Relaxed structures: P42/mnm GeO2(110) on P-3m1 Tm2O2S(0001)

4 cells of GeO2(110) on 6 of Tm2O2S(0001), with [1-10] along [1-100]; the film is strained by +3.1% and −3.4% in the plane and +0.7% along its normal. The learned potential PET-MAD placed the film on the substrate, for up to three pairs of terminations. DFT then relaxed up to 6 Å on each side of the interface, with the rest of the substrate held and the rest of the film rigid, and the same atoms of each slab alone.

The interface (48 Ge, 132 O, 18 S and 36 Tm atoms), relaxed in r2SCAN+rVV10:
234
Lattice="0 6.418 0 -11.1163 0 0 0 0 51.84" pbc="T T F"
O -7.411 2.14 6.68
O -3.706 2.14 6.68
O -0.001 2.14 6.68
O -9.264 5.349 6.68
O -5.559 5.349 6.68
O -1.853 5.349 6.68
Tm -9.265 1.07 7.301
Tm -5.56 1.07 7.301
Tm -1.854 1.07 7.301
Tm -7.412 4.279 7.301
Tm -3.707 4.279 7.301
Tm -0.002 4.279 7.301
S -7.412 0.001 9.201
S -3.707 0.001 9.201
S -0.001 0.001 9.201
S -9.265 3.21 9.201
S -5.559 3.21 9.201
S -1.854 3.21 9.201
Tm -7.413 2.139 11.09
Tm -3.708 2.139 11.09
Tm -0.002 2.139 11.09
Tm -9.266 5.348 11.09
Tm -5.56 5.348 11.09
Tm -1.855 5.348 11.09
O -9.264 1.07 11.71
O -5.558 1.07 11.71
O -1.853 1.07 11.71
O -7.411 4.279 11.71
O -3.705 4.279 11.71
O 0 4.279 11.71
O -7.411 2.139 13.383
O -3.705 2.139 13.383
O 0 2.139 13.383
O -9.264 5.348 13.383
O -5.558 5.348 13.383
O -1.853 5.348 13.383
Tm -9.264 1.07 13.948
Tm -5.558 1.07 13.948
Tm -1.853 1.07 13.948
Tm -7.411 4.279 13.948
Tm -3.705 4.279 13.948
Tm 0 4.279 13.948
S -7.411 0 15.783
S -3.705 0 15.783
S 0 0 15.783
S -9.264 3.209 15.783
S -5.558 3.209 15.783
S -1.853 3.209 15.783
Tm -7.411 2.139 17.619
Tm -3.705 2.139 17.619
Tm 0 2.139 17.619
Tm -9.264 5.348 17.619
Tm -5.558 5.348 17.619
Tm -1.853 5.348 17.619
O -9.264 1.07 18.184
O -5.558 1.07 18.184
O -1.853 1.07 18.184
O -7.411 4.279 18.184
O -3.705 4.279 18.184
O 0 4.279 18.184
O -7.412 2.134 19.863
O -3.705 2.133 19.86
O 0.001 2.134 19.863
O -9.264 5.361 19.857
O -5.559 5.361 19.857
O -1.852 5.361 19.857
Tm -9.264 1.072 20.434
Tm -5.559 1.072 20.431
Tm -1.851 1.072 20.431
Tm -7.412 4.285 20.422
Tm -3.705 4.283 20.418
Tm 0.001 4.285 20.422
S -5.556 3.247 22.234
S -1.854 3.247 22.234
S -9.264 3.252 22.248
S -11.11 6.391 22.315
S -7.417 6.39 22.315
S -3.705 6.399 22.309
Tm -7.407 2.162 24.005
Tm -3.705 2.176 24.001
Tm -0.004 2.163 24.005
Tm -9.264 5.388 24.311
Tm -5.542 5.386 24.268
Tm -1.869 5.386 24.268
O -9.264 1.175 24.715
O -5.553 1.196 24.71
O -1.858 1.197 24.71
O -7.387 4.215 24.688
O -3.705 4.237 24.689
O -0.024 4.215 24.688
O -5.12 5.668 26.689
O -2.276 5.668 26.689
O -10.608 5.801 26.757
O -7.902 5.803 26.757
O -3.697 1.316 27.789
O -9.256 3.723 27.832
Ge -6.493 5.734 27.84
Ge -3.698 5.682 27.786
Ge -0.902 5.733 27.839
O -6.491 1.336 27.863
O -0.907 1.336 27.863
O -9.256 1.354 27.946
O -6.475 3.711 27.852
O -3.699 3.691 27.851
O -0.92 3.712 27.853
Ge -9.255 5.801 27.906
Ge -10.643 2.546 28.099
Ge -7.87 2.547 28.099
Ge -5.092 2.501 28.069
Ge -2.304 2.502 28.069
O -5.083 5.736 29.136
O -2.312 5.738 29.134
O -10.65 5.724 29.196
O -7.861 5.724 29.197
O -10.649 2.547 29.928
O -7.864 2.546 29.928
O -5.084 2.522 29.909
O -2.311 2.52 29.909
O -9.255 0.573 31.121
O -6.474 0.571 31.112
O -3.698 0.566 31.103
O -0.924 0.569 31.111
O -9.256 4.489 31.137
O -6.468 4.488 31.117
O -3.699 4.488 31.099
O -0.927 4.488 31.118
Ge -10.647 5.738 31.085
Ge -7.865 5.737 31.085
Ge -5.087 5.738 31.052
Ge -2.31 5.737 31.051
Ge -9.256 2.532 31.163
Ge -6.474 2.531 31.157
Ge -3.698 2.528 31.152
Ge -0.922 2.53 31.157
O -10.646 2.531 32.34
O -7.867 2.531 32.34
O -5.088 2.531 32.34
O -2.308 2.531 32.34
O -10.646 5.74 33.046
O -7.867 5.74 33.046
O -5.088 5.74 33.046
O -2.308 5.74 33.046
O -9.256 1.291 34.26
O -6.477 1.291 34.26
O -3.698 1.291 34.26
O -0.919 1.291 34.26
Ge -10.646 2.53 34.26
Ge -7.866 2.53 34.26
Ge -5.087 2.53 34.26
Ge -2.308 2.53 34.26
O -9.256 3.77 34.259
O -6.477 3.77 34.259
O -3.698 3.77 34.259
O -0.919 3.77 34.259
Ge -9.256 5.739 34.26
Ge -6.477 5.739 34.26
Ge -3.698 5.739 34.26
Ge -0.919 5.739 34.26
O -10.646 5.74 35.473
O -7.867 5.74 35.473
O -5.088 5.74 35.473
O -2.308 5.74 35.473
O -10.646 2.531 36.179
O -7.867 2.531 36.179
O -5.088 2.531 36.179
O -2.308 2.531 36.179
O -9.256 0.561 37.392
O -6.477 0.561 37.392
O -3.698 0.561 37.392
O -0.919 0.561 37.392
Ge -9.256 2.53 37.392
Ge -6.477 2.53 37.392
Ge -3.698 2.53 37.392
Ge -0.919 2.53 37.392
O -9.256 4.5 37.392
O -6.477 4.5 37.392
O -3.698 4.5 37.392
O -0.919 4.5 37.392
Ge -10.646 5.739 37.392
Ge -7.866 5.739 37.392
Ge -5.087 5.739 37.392
Ge -2.308 5.739 37.392
O -10.646 2.531 38.605
O -7.867 2.531 38.605
O -5.088 2.531 38.605
O -2.308 2.531 38.605
O -10.646 5.74 39.311
O -7.867 5.74 39.311
O -5.088 5.74 39.311
O -2.308 5.74 39.311
O -9.256 1.277 40.535
O -6.477 1.277 40.535
O -3.698 1.277 40.535
O -0.919 1.277 40.535
O -9.256 3.783 40.537
O -6.477 3.783 40.537
O -3.698 3.783 40.537
O -0.919 3.783 40.537
Ge -9.256 5.739 40.485
Ge -6.477 5.739 40.485
Ge -3.698 5.739 40.485
Ge -0.919 5.739 40.485
Ge -10.646 2.53 40.594
Ge -7.867 2.53 40.594
Ge -5.088 2.53 40.594
Ge -2.309 2.53 40.594
O -10.646 5.74 41.728
O -7.867 5.74 41.728
O -5.088 5.74 41.728
O -2.309 5.74 41.728
O -10.645 2.528 42.489
O -7.866 2.528 42.489
O -5.087 2.528 42.489
O -2.308 2.528 42.489
Ge -10.646 5.738 43.547
Ge -7.867 5.738 43.547
Ge -5.088 5.738 43.547
Ge -2.309 5.738 43.547
O -9.257 0.496 43.831
O -6.477 0.496 43.831
O -3.698 0.496 43.831
O -0.919 0.496 43.831
Ge -9.257 2.529 43.836
Ge -6.478 2.529 43.836
Ge -3.699 2.529 43.836
Ge -0.92 2.529 43.836
O -9.256 4.56 43.826
O -6.477 4.56 43.826
O -3.698 4.56 43.826
O -0.919 4.56 43.826
O -10.648 2.532 44.94
O -7.869 2.532 44.94
O -5.089 2.532 44.94
O -2.31 2.532 44.94

The strained slab of P42/mnm GeO2(110) alone (48 Ge and 96 O atoms), relaxed in r2SCAN+rVV10:
144
Lattice="0 6.418 0 -11.1163 0 0 0 0 32" pbc="T T F"
O -10.643 5.773 6.885
O -7.864 5.771 6.886
O -5.085 5.771 6.886
O -2.305 5.774 6.886
O -9.254 1.383 8.007
O -6.474 1.383 8.008
O -3.694 1.385 8.007
O -0.915 1.383 8.006
O -9.253 3.742 8.009
O -6.475 3.742 8.008
O -3.695 3.741 8.009
O -0.915 3.743 8.009
Ge -9.254 5.771 7.982
Ge -6.474 5.771 7.983
Ge -3.695 5.772 7.983
Ge -0.916 5.772 7.982
Ge -10.643 2.563 8.278
Ge -7.864 2.562 8.278
Ge -5.085 2.562 8.277
Ge -2.304 2.563 8.278
O -10.643 5.77 9.339
O -7.865 5.77 9.338
O -5.085 5.77 9.338
O -2.305 5.771 9.339
O -10.645 2.564 10.098
O -7.865 2.562 10.098
O -5.087 2.563 10.098
O -2.308 2.562 10.098
Ge -10.645 5.771 11.226
Ge -7.865 5.771 11.226
Ge -5.087 5.772 11.226
Ge -2.308 5.77 11.226
O -9.255 0.605 11.288
O -6.476 0.607 11.287
O -3.696 0.606 11.289
O -0.919 0.605 11.29
Ge -9.256 2.562 11.339
Ge -6.476 2.562 11.339
Ge -3.698 2.561 11.339
Ge -0.919 2.561 11.339
O -9.255 4.518 11.293
O -6.476 4.518 11.291
O -3.699 4.517 11.291
O -0.918 4.517 11.292
O -10.646 2.562 12.515
O -7.867 2.562 12.515
O -5.087 2.562 12.515
O -2.308 2.562 12.515
O -10.646 5.772 13.221
O -7.867 5.772 13.221
O -5.088 5.772 13.221
O -2.308 5.772 13.221
O -9.256 1.322 14.434
O -6.477 1.322 14.434
O -3.698 1.322 14.434
O -0.919 1.322 14.434
Ge -10.645 2.562 14.434
Ge -7.866 2.562 14.434
Ge -5.087 2.562 14.434
Ge -2.308 2.562 14.434
O -9.256 3.801 14.434
O -6.477 3.801 14.434
O -3.698 3.801 14.434
O -0.919 3.801 14.434
Ge -9.256 5.771 14.434
Ge -6.477 5.771 14.434
Ge -3.698 5.771 14.434
Ge -0.919 5.771 14.434
O -10.646 5.771 15.647
O -7.867 5.771 15.647
O -5.087 5.771 15.647
O -2.308 5.771 15.647
O -10.646 2.563 16.353
O -7.867 2.563 16.353
O -5.088 2.563 16.353
O -2.308 2.563 16.353
O -9.256 0.592 17.566
O -6.477 0.592 17.566
O -3.698 0.592 17.566
O -0.919 0.592 17.566
Ge -9.256 2.562 17.567
Ge -6.477 2.562 17.567
Ge -3.698 2.562 17.567
Ge -0.919 2.562 17.567
O -9.256 4.531 17.567
O -6.477 4.531 17.567
O -3.698 4.531 17.567
O -0.919 4.531 17.567
Ge -10.645 5.771 17.567
Ge -7.866 5.771 17.567
Ge -5.087 5.771 17.567
Ge -2.308 5.771 17.567
O -10.646 2.562 18.78
O -7.867 2.562 18.78
O -5.087 2.562 18.78
O -2.308 2.562 18.78
O -10.646 5.772 19.486
O -7.867 5.772 19.486
O -5.088 5.772 19.486
O -2.308 5.772 19.486
O -9.256 1.309 20.71
O -6.477 1.309 20.71
O -3.698 1.309 20.71
O -0.919 1.309 20.71
O -9.256 3.814 20.712
O -6.477 3.814 20.712
O -3.698 3.814 20.712
O -0.919 3.814 20.712
Ge -9.256 5.77 20.66
Ge -6.477 5.77 20.66
Ge -3.698 5.77 20.66
Ge -0.919 5.77 20.66
Ge -10.646 2.561 20.768
Ge -7.867 2.561 20.768
Ge -5.088 2.561 20.768
Ge -2.309 2.561 20.768
O -10.646 5.771 21.903
O -7.867 5.771 21.903
O -5.088 5.771 21.903
O -2.308 5.771 21.903
O -10.645 2.56 22.663
O -7.866 2.56 22.663
O -5.087 2.56 22.663
O -2.308 2.56 22.663
Ge -10.646 5.769 23.721
Ge -7.867 5.769 23.721
Ge -5.088 5.769 23.721
Ge -2.308 5.769 23.721
O -9.256 0.528 24.006
O -6.477 0.528 24.006
O -3.698 0.528 24.006
O -0.919 0.528 24.006
Ge -9.257 2.56 24.011
Ge -6.478 2.56 24.011
Ge -3.699 2.56 24.011
Ge -0.92 2.56 24.011
O -9.256 4.592 24.001
O -6.477 4.592 24.001
O -3.698 4.592 24.001
O -0.918 4.592 24.001
O -10.647 2.563 25.114
O -7.868 2.563 25.114
O -5.089 2.563 25.114
O -2.31 2.563 25.114
